Relaxed structures: Pm-3m BaMoO3(110) on Fm-3m ThO2(110)

1 cell of BaMoO3(110) on 1 of ThO2(110), with [001] along [1-10]; the film is strained by −1.9% and −1.9% in the plane and +1.6% along its normal. The learned potential PET-MAD placed the film on the substrate, for up to three pairs of terminations. DFT then relaxed up to 6 Å on each side of the interface, with the rest of the substrate held and the rest of the film rigid, and the same atoms of each slab alone.

The interface (5 Ba, 5 Mo, 35 O and 10 Th atoms), relaxed in r2SCAN+rVV10:
55
Lattice="3.9524 0 0 0 5.5896 0 0 0 48" pbc="T T F"
O 0 1.472 6.999
O 0 4.104 7.002
Th 1.982 2.789 7.106
Th 0.002 5.585 8.776
O 1.979 1.411 8.901
O 1.977 4.168 8.902
O 3.951 1.395 10.876
Th 1.978 2.793 10.895
O 3.952 4.188 10.874
Th 0 0 12.845
O 1.976 1.397 12.845
O 1.976 4.192 12.845
O 0 1.397 14.821
Th 1.976 2.795 14.821
O 0 4.192 14.821
Th 0 0 16.798
O 1.976 1.397 16.798
O 1.976 4.192 16.798
O 0 1.397 18.774
Th 1.976 2.795 18.774
O 0 4.192 18.774
Th 0 5.588 20.729
O 1.976 1.391 20.75
O 1.976 4.188 20.751
O 0 1.406 22.724
O 0 4.193 22.708
Th 1.976 2.797 22.778
O 1.976 4.237 24.63
Th 3.952 5.579 24.59
O 1.976 1.394 24.8
O 3.952 4.72 26.775
Ba 1.975 3.013 27.056
O 1.975 0.236 28.281
Mo 3.951 0.189 28.368
O 3.951 1.682 29.683
O 3.952 4.514 29.837
Ba 1.975 0.235 31.137
O 1.975 3.027 31.146
Mo 3.952 3.01 31.089
O 3.952 1.627 32.566
O 3.952 4.42 32.614
O 1.975 0.259 34.021
Mo 3.952 0.259 34.022
Ba 1.975 3.053 34.023
O 0.001 1.653 35.471
O 3.949 4.454 35.472
Ba 1.972 0.276 36.913
Mo 3.951 3.048 36.924
O 1.975 3.053 36.934
O 0.001 4.513 38.289
O 3.949 1.69 38.4
Mo 3.947 0.082 39.837
O 1.972 0.242 39.793
Ba 1.971 2.969 39.912
O 3.952 4.491 41.162

The strained slab of Pm-3m BaMoO3(110) alone (5 Ba, 5 Mo and 15 O atoms), relaxed in r2SCAN+rVV10:
25
Lattice="3.9524 0 0 0 5.5896 0 0 0 28" pbc="T T F"
O 0.003 4.495 6.902
Ba 1.979 3.025 8.06
Mo 0.003 0.145 8.199
O 1.979 0.271 8.213
O 0.003 1.716 9.603
O 0.004 4.562 9.791
Ba 1.98 0.286 11.102
Mo 0.003 3.053 11.076
O 1.98 3.071 11.078
O 0.003 1.679 12.534
O 0.003 4.474 12.582
Mo 0.004 0.309 13.996
O 1.979 0.309 13.995
Ba 1.98 3.104 13.997
O 0.005 1.704 15.445
O 0.001 4.504 15.446
Ba 1.977 0.327 16.886
Mo 0.002 3.098 16.898
O 1.979 3.103 16.908
O 0.006 4.563 18.263
O 0.001 1.741 18.373
Mo 3.951 0.133 19.811
O 1.976 0.292 19.767
Ba 1.975 3.019 19.886
O 0.003 4.541 21.136
